Relaxed structures: YOBr on BiTeI

In the stack, the two sheets are strained by up to about 3% to share a cell.

The stack (Bi11Br24I11O24Te11Y24), relaxed in r2SCAN+rVV10:
105
Lattice="11.4896 0 0 0.4128 15.485 0 0 0 27.0309" pbc="T T F"
Te 4.895 0.961 6.984
Te 0.757 2.368 6.984
Te 8.104 3.778 6.984
Te 3.964 5.181 6.983
Te 11.314 6.592 6.982
Te 7.169 8.001 6.982
Te 3.028 9.407 6.982
Te 10.379 10.819 6.981
Te 6.236 12.226 6.981
Te 2.098 13.631 6.984
Te 9.449 15.043 6.982
Bi 0.001 0 8.712
Bi 7.349 1.404 8.712
Bi 3.208 2.814 8.715
Bi 10.557 4.222 8.71
Bi 6.415 5.627 8.71
Bi 2.277 7.04 8.71
Bi 9.627 8.442 8.704
Bi 5.486 9.853 8.71
Bi 1.347 11.262 8.707
Bi 8.696 12.668 8.707
Bi 4.556 14.076 8.713
I 2.452 0.446 10.828
I 9.806 1.855 10.811
I 5.669 3.271 10.82
I 1.53 4.664 10.815
I 8.884 6.081 10.787
I 4.737 7.495 10.81
I 0.592 8.881 10.793
I 7.934 10.311 10.782
I 3.794 11.712 10.816
I 11.137 13.11 10.8
I 7 14.533 10.811
Br 0.364 2.109 14.457
Br 4.188 2.103 14.463
Br 8.015 2.106 14.461
Br 0.456 5.988 14.462
Br 4.29 5.968 14.466
Br 8.111 5.976 14.488
Br 4.401 9.845 14.459
Br 8.233 9.838 14.493
Br 0.567 9.864 14.483
Br 0.682 13.728 14.477
Br 4.505 13.722 14.457
Br 8.342 13.712 14.465
Y 2.225 0.17 16.116
Y 6.054 0.171 16.117
Y 9.886 0.17 16.118
Y 2.329 4.04 16.117
Y 6.157 4.04 16.119
Y 9.988 4.04 16.119
Y 2.432 7.912 16.119
Y 6.261 7.912 16.121
Y 10.091 7.912 16.123
Y 2.535 11.785 16.119
Y 6.364 11.784 16.12
Y 10.195 11.784 16.122
O 0.31 0.17 17.247
O 4.14 0.169 17.246
O 7.97 0.169 17.245
O 2.276 2.105 17.234
O 6.106 2.104 17.235
O 9.937 2.105 17.234
O 0.413 4.04 17.246
O 4.242 4.04 17.247
O 8.073 4.039 17.247
O 2.379 5.976 17.234
O 6.208 5.976 17.237
O 10.04 5.975 17.236
O 0.517 7.912 17.248
O 4.345 7.911 17.247
O 2.484 9.847 17.234
O 6.312 9.848 17.235
O 10.143 9.848 17.238
O 0.621 11.784 17.249
O 4.45 11.783 17.247
O 8.279 11.784 17.248
O 2.588 13.719 17.235
O 6.416 13.719 17.234
O 10.246 13.72 17.236
O 8.176 7.911 17.251
Y 0.362 2.105 18.361
Y 4.191 2.105 18.36
Y 8.021 2.105 18.36
Y 0.465 5.976 18.361
Y 4.294 5.975 18.361
Y 8.124 5.976 18.361
Y 0.569 9.848 18.361
Y 4.398 9.848 18.361
Y 8.228 9.848 18.361
Y 0.672 13.72 18.361
Y 4.501 13.719 18.361
Y 8.331 13.719 18.361
Br 2.224 0.17 20.016
Br 6.054 0.17 20.016
Br 9.884 0.171 20.016
Br 2.327 4.042 20.016
Br 6.157 4.042 20.016
Br 9.987 4.041 20.016
Br 2.43 7.913 20.016
Br 6.26 7.913 20.016
Br 10.09 7.913 20.016
Br 2.534 11.784 20.016
Br 6.363 11.784 20.015
Br 10.193 11.784 20.016
